Relaxed surfaces of CRe7N2 (P-6m2)

Miller indices refer to the conventional cell with roughly a = 2.8 Å, c = 17.0 Å. A slab's termination, or an adsorbate's site, needn't be the most stable one. Unless it was free, the lattice is the bulk crystal's, which may come from another functional.

A (0001) slab with N2Re3 beyond the crystal's formula (CN4Re10), relaxed in r2SCAN:
15
Lattice="2.8352 0 0 -1.4176 2.4553 0 0 0 38.4746" pbc="T T F"
N 1.418 0.818 7.471
Re 0 1.637 8.562
Re 1.418 0.818 10.817
Re 0 1.637 12.933
N 1.418 0.818 14.316
Re 0 1.637 15.755
Re 1.418 0.818 17.847
C 0 1.637 19.237
Re 1.418 0.818 20.628
Re 0 1.637 22.72
N 1.418 0.818 24.159
Re 0 1.637 25.541
Re 1.418 0.818 27.658
Re 0 1.637 29.913
N 1.418 0.818 31.004

A (0001) slab with CN2Re4 beyond the crystal's formula (C2N4Re11), relaxed in r2SCAN:
17
Lattice="2.8352 0 0 -1.4176 2.4553 0 0 0 41.2893" pbc="T T F"
N 1.418 0.818 7.468
Re 0 1.637 8.589
Re 1.418 0.818 10.795
C 0 1.637 12.171
Re 1.418 0.818 13.592
Re 0 1.637 15.681
N 1.418 0.818 17.105
Re 0 1.637 18.501
Re 1.418 0.818 20.645
Re 0 1.637 22.788
N 1.418 0.818 24.184
Re 0 1.637 25.608
Re 1.418 0.818 27.697
C 0 1.637 29.118
Re 1.418 0.818 30.494
Re 0 1.637 32.7
N 1.418 0.818 33.821

A (0001) slab with N2Re6 beyond the crystal's formula (C2N6Re20), relaxed in r2SCAN:
28
Lattice="2.8352 0 0 0 4.9106 0 0 0 38.4746" pbc="T T F"
N 1.418 0.689 7.579
Re 0 1.652 8.574
Re 1.418 4.034 8.679
Re 1.418 0.798 10.769
Re 0 3.326 10.827
Re 0 1.645 12.923
Re 1.418 4.111 12.938
N 1.418 0.833 14.297
N 0 3.286 14.33
Re 0 1.648 15.752
Re 1.418 4.108 15.757
Re 1.418 0.834 17.846
Re 0 3.288 17.848
C 0 1.652 19.237
C 1.418 4.109 19.237
Re 1.418 0.834 20.628
Re 0 3.288 20.627
Re 0 1.648 22.723
Re 1.418 4.108 22.718
N 0 3.286 24.144
N 1.418 0.833 24.178
Re 1.418 4.111 25.536
Re 0 1.645 25.552
Re 0 3.326 27.648
Re 1.418 0.798 27.705
Re 1.418 4.034 29.796
Re 0 1.652 29.901
N 1.418 0.689 30.896
